Relaxed surfaces of Co4SiP3 (Pm)

Miller indices refer to the conventional cell with roughly a = 5.0 Å, b = 3.2 Å, c = 5.6 Å, beta = 90.2°. A slab's termination, or an adsorbate's site, needn't be the most stable one. Unless it was free, the lattice is the bulk crystal's, which may come from another functional.

A (011) slab (16 Co, 12 P and 4 Si atoms), relaxed in r2SCAN with the first 16 atoms held:
32
Lattice="4.9925 0 0 -0.02 6.4289 0 0 0 24.3082" pbc="T T F"
P 3.4 0.265 5.834
Si 4.072 3.488 5.89
Co 4.98 1.558 6.691
Co 2.473 4.835 6.78
Co 2.515 2.144 6.89
Co 4.913 5.386 6.912
P 1.572 0.283 7.503
P 0.889 3.464 7.489
Si 4.026 1.986 8.598
P 3.472 5.194 8.612
Co 0.023 0.092 9.334
Co 2.468 3.377 9.375
Co 2.469 0.607 9.636
Co -0.011 3.848 9.652
P 0.896 1.928 10.412
P 1.527 5.178 10.433
Si 4.045 0.386 11.364
P 3.436 3.585 11.378
Co 0 4.917 12.139
Co 2.48 1.762 12.224
Co -0.005 2.208 12.419
Co 2.459 5.375 12.407
P 0.929 0.326 13.18
P 1.466 3.578 13.222
P 3.41 2.036 14.318
Si 4.074 5.255 14.267
Co 2.403 0.174 14.864
Co 0.057 3.326 14.922
Co 0.017 0.728 15.082
Co 2.45 3.906 15.07
P 0.866 5.243 15.92
P 1.594 2.018 15.964

A (011) slab with H2O added as an adsorbate (32 Co, 2 H, 1 O, 24 P and 8 Si atoms), relaxed in r2SCAN with the first 32 atoms held:
67
Lattice="4.9725 6.4289 0 -5.0124 6.4289 0 0 0 24.3082" pbc="T T F"
P -3.419 8.433 5.84
P 1.574 8.433 5.84
P 0.865 5.222 5.885
P 0.845 11.651 5.885
Co 0.018 0.712 6.724
Co -2.541 3.886 6.738
Co 2.451 3.886 6.738
Co -0.002 7.141 6.724
Co 0.056 3.312 6.881
Co -2.606 6.588 6.922
Co 2.387 6.588 6.922
Co 0.036 9.741 6.881
Si -0.918 5.24 7.537
P -1.602 8.447 7.499
P 3.391 8.447 7.499
Si -0.938 11.669 7.537
P 1.476 3.558 8.587
P -4.08 6.742 8.619
P 0.912 6.742 8.619
P 1.456 9.987 8.587
Co -0.011 2.199 9.348
Co -0.031 8.628 9.348
Co -2.543 5.387 9.364
Co 2.449 5.387 9.364
Co -2.544 8.157 9.626
Co 2.448 8.157 9.626
Co 0.003 4.871 9.667
Co -0.017 11.3 9.667
P -1.55 3.567 10.433
Si -0.955 6.784 10.432
Si 4.037 6.784 10.432
P -1.57 9.996 10.433
P 0.897 1.914 11.399
P -3.465 5.154 11.365
P 1.53 5.156 11.37
P 0.878 8.337 11.398
Co 0.004 3.818 12.21
Co -2.546 6.994 12.189
Co 2.445 6.993 12.196
Co -0.018 10.239 12.183
Co 0.031 0.083 12.424
Co -2.522 3.368 12.389
Co 2.479 3.364 12.397
Co 0.009 6.52 12.418
Si -0.973 1.955 13.2
P -1.529 5.186 13.178
P 3.482 5.174 13.194
Si -0.987 8.389 13.219
P 0.922 3.446 14.329
P -3.427 6.694 14.296
P 1.564 6.694 14.298
P 0.874 9.867 14.329
Co -0.074 5.367 14.832
Co 2.506 8.546 14.932
Co -2.492 8.551 14.946
Co -0.085 11.796 14.877
Co -2.513 4.823 15.039
Co 2.491 4.819 15.046
Co -0.007 1.54 15.108
Co -0.026 7.965 15.132
Si -0.923 3.472 15.838
Si -0.927 9.902 15.945
P -1.586 6.655 15.99
P 3.399 6.673 15.986
H 0.736 3.292 17.568
O -0.152 3.698 17.62
H -0.005 4.658 17.719

A (011) slab with H2O added as an adsorbate (32 Co, 2 H, 1 O, 24 P and 8 Si atoms), relaxed in r2SCAN with the first 32 atoms held:
67
Lattice="4.9725 6.4289 0 -5.0124 6.4289 0 0 0 24.3082" pbc="T T F"
P -1.612 6.694 5.834
P 3.38 6.694 5.834
Si -0.921 3.488 5.89
Si -0.941 9.917 5.89
Co -0.013 1.558 6.691
Co -0.033 7.987 6.691
Co -2.52 4.835 6.78
Co 2.473 4.835 6.78
Co -0.079 5.386 6.912
Co -2.497 8.573 6.89
Co 2.495 8.573 6.89
Co -0.099 11.815 6.912
P 0.889 3.464 7.489
P -3.44 6.712 7.503
P 1.552 6.712 7.503
P 0.869 9.893 7.489
Si -0.967 1.986 8.598
P -1.521 5.194 8.612
P 3.472 5.194 8.612
Si -0.987 8.415 8.598
Co 0.023 0.092 9.334
Co 0.003 6.521 9.334
Co -2.524 3.377 9.375
Co 2.468 3.377 9.375
Co -2.543 7.036 9.636
Co 2.449 7.036 9.636
Co -0.011 3.848 9.652
Co -0.031 10.277 9.652
P 0.896 1.928 10.412
P -3.465 5.178 10.433
P 1.527 5.178 10.433
P 0.876 8.357 10.412
P -1.547 3.581 11.378
Si -0.971 6.814 11.363
Si 4.031 6.82 11.366
P -1.584 10.019 11.379
Co 0.005 4.917 12.143
Co -0.023 11.342 12.14
Co -2.531 8.2 12.234
Co 2.464 8.188 12.23
Co 0.006 2.215 12.434
Co -2.533 5.371 12.405
Co 2.458 5.387 12.397
Co -0.027 8.634 12.408
P -4.085 6.751 13.171
P 0.897 6.753 13.164
P 1.449 10.001 13.212
P 1.488 3.591 13.285
Si -0.927 5.245 14.249
P -1.587 2.04 14.319
Si 4.043 5.235 14.251
P -1.624 8.465 14.323
Co 2.364 6.602 14.836
Co -2.625 6.588 14.859
Co 0.039 9.741 14.885
Co 0.054 3.32 14.962
Co -0.014 0.711 15.061
Co -2.542 3.896 15.069
Co -0.022 7.161 15.059
Co 2.458 3.883 15.211
P 0.795 5.269 15.916
P 0.846 11.658 15.906
P -3.473 8.352 15.992
P 1.56 8.444 15.952
O 3.152 4.105 17.284
H -0.994 10.98 17.265
H -1.69 9.657 17.652

A (011) slab with NH3 added as an adsorbate (32 Co, 3 H, 1 N, 24 P and 8 Si atoms), relaxed in r2SCAN with the first 32 atoms held:
68
Lattice="4.9725 6.4289 0 -5.0124 6.4289 0 0 0 24.3082" pbc="T T F"
P -3.419 8.433 5.84
P 1.574 8.433 5.84
P 0.865 5.222 5.885
P 0.845 11.651 5.885
Co 0.018 0.712 6.724
Co -2.541 3.886 6.738
Co 2.451 3.886 6.738
Co -0.002 7.141 6.724
Co 0.056 3.312 6.881
Co -2.606 6.588 6.922
Co 2.387 6.588 6.922
Co 0.036 9.741 6.881
Si -0.918 5.24 7.537
P -1.602 8.447 7.499
P 3.391 8.447 7.499
Si -0.938 11.669 7.537
P 1.476 3.558 8.587
P -4.08 6.742 8.619
P 0.912 6.742 8.619
P 1.456 9.987 8.587
Co -0.011 2.199 9.348
Co -0.031 8.628 9.348
Co -2.543 5.387 9.364
Co 2.449 5.387 9.364
Co -2.544 8.157 9.626
Co 2.448 8.157 9.626
Co 0.003 4.871 9.667
Co -0.017 11.3 9.667
P -1.55 3.567 10.433
Si -0.955 6.784 10.432
Si 4.037 6.784 10.432
P -1.57 9.996 10.433
P 0.898 1.908 11.398
P -3.461 5.157 11.372
P 1.527 5.153 11.364
P 0.878 8.345 11.4
Co 0.001 3.809 12.182
Co -2.547 6.993 12.199
Co 2.447 6.995 12.186
Co -0.016 10.25 12.214
Co 0.03 0.092 12.42
Co -2.513 3.364 12.396
Co 2.47 3.369 12.388
Co 0.01 6.511 12.423
Si -0.969 1.96 13.219
P -1.511 5.173 13.198
P 3.465 5.187 13.174
Si -0.993 8.384 13.194
P 0.889 3.435 14.329
P -3.43 6.692 14.3
P 1.567 6.693 14.292
P 0.903 9.875 14.34
Co -0.094 11.793 14.831
Co -0.065 5.366 14.878
Co -2.486 8.545 14.928
Co 2.502 8.548 14.944
Co 2.474 4.821 15.026
Co -0.007 1.534 15.133
Co -2.5 4.823 15.055
Co -0.023 7.966 15.095
Si -0.947 9.906 15.839
Si -0.907 3.471 15.952
P 3.407 6.645 15.99
P -1.586 6.686 15.988
H 0.698 10.018 17.643
N -0.323 10.038 17.672
H -0.623 10.925 18.075
H -0.653 9.261 18.242

A (011) slab with NH3 added as an adsorbate (32 Co, 3 H, 1 N, 24 P and 8 Si atoms), relaxed in r2SCAN with the first 32 atoms held:
68
Lattice="4.9725 6.4289 0 -5.0124 6.4289 0 0 0 24.3082" pbc="T T F"
P -1.612 6.694 5.834
P 3.38 6.694 5.834
Si -0.921 3.488 5.89
Si -0.941 9.917 5.89
Co -0.013 1.558 6.691
Co -0.033 7.987 6.691
Co -2.52 4.835 6.78
Co 2.473 4.835 6.78
Co -0.079 5.386 6.912
Co -2.497 8.573 6.89
Co 2.495 8.573 6.89
Co -0.099 11.815 6.912
P 0.889 3.464 7.489
P -3.44 6.712 7.503
P 1.552 6.712 7.503
P 0.869 9.893 7.489
Si -0.967 1.986 8.598
P -1.521 5.194 8.612
P 3.472 5.194 8.612
Si -0.987 8.415 8.598
Co 0.023 0.092 9.334
Co 0.003 6.521 9.334
Co -2.524 3.377 9.375
Co 2.468 3.377 9.375
Co -2.543 7.036 9.636
Co 2.449 7.036 9.636
Co -0.011 3.848 9.652
Co -0.031 10.277 9.652
P 0.896 1.928 10.412
P -3.465 5.178 10.433
P 1.527 5.178 10.433
P 0.876 8.357 10.412
P -1.561 3.585 11.377
Si -0.977 6.812 11.363
Si 4.037 6.817 11.368
P -1.574 10.015 11.376
Co -0.004 4.916 12.139
Co -2.541 8.193 12.226
Co 2.462 8.178 12.226
Co -0.021 11.348 12.154
Co -0.009 2.224 12.409
Co -2.543 5.382 12.419
Co 2.463 5.372 12.397
Co -0.027 8.633 12.413
P 1.478 3.577 13.2
P 0.906 6.749 13.169
P -4.105 6.768 13.249
P 1.458 9.996 13.203
P -1.54 2.013 14.302
Si -0.915 5.257 14.264
P -1.599 8.451 14.297
Si -0.91 11.692 14.278
Co 2.38 6.596 14.822
Co 0.078 3.325 14.895
Co -2.611 6.59 14.911
Co 0.05 9.738 14.896
Co -2.51 3.877 15.043
Co 2.47 3.915 15.04
Co -0.007 7.147 15.077
Co -0.007 0.684 15.277
P 0.878 5.24 15.908
P 1.566 8.434 15.945
P -3.338 8.479 15.951
P 0.907 11.55 15.955
N 4.304 7.245 17.245
H -1.173 1.685 17.405
H 3.666 6.482 17.45
H 0.108 0.764 17.897
